Relaxed structures: Im-3m Li(110) on P63/mmc Hf2S(0001)

6 cells of Li(110) on 5 of Hf2S(0001), with [1-1-1] along [1-100]; the film is strained by −1.1% and −3.1% in the plane and +1.2% along its normal. The learned potential PET-MAD placed the film on the substrate, for up to three pairs of terminations. DFT then relaxed up to 6 Å on each side of the interface, with the rest of the substrate held and the rest of the film rigid, and the same atoms of each slab alone.

The interface (Hf20Li30S10), relaxed in r2SCAN+rVV10:
60
Lattice="0 5.8296 0 -8.4144 -2.9148 0 0 0 34.56" pbc="T T F"
Hf -6.731 -1.942 6.6
Hf -5.048 0.972 6.6
Hf -1.683 0.972 6.6
Hf -3.366 3.887 6.6
Hf 0 3.887 6.6
Hf -8.412 -0.972 8.905
Hf -5.046 -0.972 8.905
Hf -6.729 1.942 8.905
Hf -3.363 1.942 8.905
Hf -1.68 4.857 8.905
S -6.732 -0.002 10.671
S -3.366 -0.002 10.671
S -5.049 2.913 10.671
S -1.683 2.913 10.671
S 0 5.828 10.671
Hf -5.052 -0.977 12.444
Hf -3.366 1.934 12.435
Hf -1.676 4.854 12.444
Hf -8.411 -0.964 12.457
Hf -6.738 1.95 12.455
Hf -6.733 -1.928 14.815
Hf -5.054 0.972 14.776
Hf -1.693 0.969 14.789
Hf -3.361 3.871 14.767
Hf -0.001 3.895 14.821
S -3.399 -0.03 16.44
S -0.024 0.033 16.503
S -5.022 2.907 16.459
S -1.703 2.91 16.481
S -6.694 0.045 16.557
Li -0.009 2.03 17.734
Li -3.262 3.821 17.936
Li -4.946 1.031 17.963
Li -6.075 -1.743 18.12
Li -1.992 0.681 18.059
Li -7.836 1.591 18.227
Li -3.807 -0.803 20.725
Li -6.639 -0.073 20.691
Li -0.699 0.841 20.744
Li -3.571 2.036 20.7
Li -1.043 3.779 20.676
Li -6.36 2.786 20.791
Li -7.896 -0.987 23.22
Li -2.286 -0.016 23.22
Li -5.091 0.956 23.22
Li -7.896 1.927 23.22
Li -2.286 2.899 23.22
Li -5.091 3.871 23.22
Li -3.683 -0.992 25.654
Li -6.487 -0.02 25.654
Li -0.878 0.952 25.654
Li -3.683 1.923 25.654
Li -6.487 2.895 25.654
Li -0.878 3.866 25.654
Li -7.896 -0.984 28.035
Li -2.286 -0.013 28.035
Li -5.091 0.959 28.035
Li -7.896 1.931 28.035
Li -2.286 2.902 28.035
Li -5.091 3.874 28.035

The strained slab of Im-3m Li(110) alone (Li30), relaxed in r2SCAN+rVV10:
30
Lattice="0 5.8296 0 -8.4144 -2.9148 0 0 0 23.04" pbc="T T F"
Li -7.897 -0.977 6.708
Li -2.288 -0.006 6.708
Li -5.092 0.966 6.708
Li -7.897 1.938 6.708
Li -2.288 2.909 6.708
Li -5.092 3.881 6.708
Li -3.685 -0.982 9.087
Li -6.49 -0.011 9.087
Li -0.881 0.961 9.087
Li -3.685 1.932 9.087
Li -6.49 2.904 9.087
Li -0.881 3.876 9.087
Li -7.897 -0.982 11.517
Li -2.287 -0.01 11.517
Li -5.092 0.961 11.517
Li -7.897 1.933 11.517
Li -2.287 2.905 11.517
Li -5.092 3.876 11.517
Li -3.684 -0.986 13.951
Li -6.488 -0.014 13.951
Li -0.879 0.957 13.951
Li -3.684 1.929 13.951
Li -6.488 2.9 13.951
Li -0.879 3.872 13.951
Li -7.897 -0.979 16.332
Li -2.287 -0.007 16.332
Li -5.092 0.965 16.332
Li -7.897 1.936 16.332
Li -2.287 2.908 16.332
Li -5.092 3.88 16.332

The interface (Hf20Li30S10), relaxed in r2SCAN+rVV10:
60
Lattice="0 5.8296 0 -8.4144 -2.9148 0 0 0 35.84" pbc="T T F"
S -6.734 -0.004 6.821
S -3.368 -0.004 6.821
S -5.051 2.911 6.821
S -1.685 2.911 6.821
S -0.002 5.826 6.821
Hf -5.048 -0.974 8.355
Hf -6.731 1.94 8.355
Hf -3.365 1.94 8.355
Hf 0.001 1.941 8.355
Hf -1.682 4.855 8.355
Hf -6.732 -1.944 10.765
Hf -5.049 0.971 10.765
Hf -1.683 0.971 10.765
Hf -3.366 3.886 10.765
Hf 0 3.886 10.765
S -6.732 0.002 12.522
S -3.366 0 12.521
S -8.412 2.915 12.524
S -5.047 2.915 12.521
S -1.683 2.915 12.523
Hf -6.725 -1.94 14.286
Hf -5.051 0.971 14.286
Hf -1.684 0.966 14.285
Hf -3.367 3.886 14.287
Hf -0.006 3.886 14.291
Hf -8.405 -0.996 16.62
Hf -5.024 -0.953 16.636
Hf -3.359 1.929 16.62
Hf -6.744 1.956 16.621
Hf -1.696 4.854 16.638
Li -6.473 -1.566 19.261
Li -3.053 0.408 19.283
Li -5.827 1.201 19.312
Li -0.883 2.658 19.328
Li -3.651 3.494 19.26
Li -0.253 5.421 19.288
Li -4.75 -0.525 21.8
Li -7.556 0.451 21.773
Li -4.741 2.395 21.84
Li -1.951 4.363 21.804
Li -7.545 -2.465 21.906
Li -1.929 1.435 21.853
Li -6.144 -1.494 24.297
Li -3.339 0.449 24.297
Li -6.144 1.421 24.297
Li -0.534 2.393 24.297
Li -3.339 3.364 24.297
Li -0.534 5.308 24.297
Li -7.54 -2.47 26.731
Li -4.735 -0.526 26.731
Li -7.54 0.445 26.731
Li -1.93 1.417 26.731
Li -4.735 2.388 26.731
Li -1.93 4.332 26.731
Li -6.143 -1.491 29.111
Li -3.338 0.453 29.111
Li -6.143 1.424 29.111
Li -0.534 2.396 29.111
Li -3.338 3.367 29.111
Li -0.534 5.311 29.111
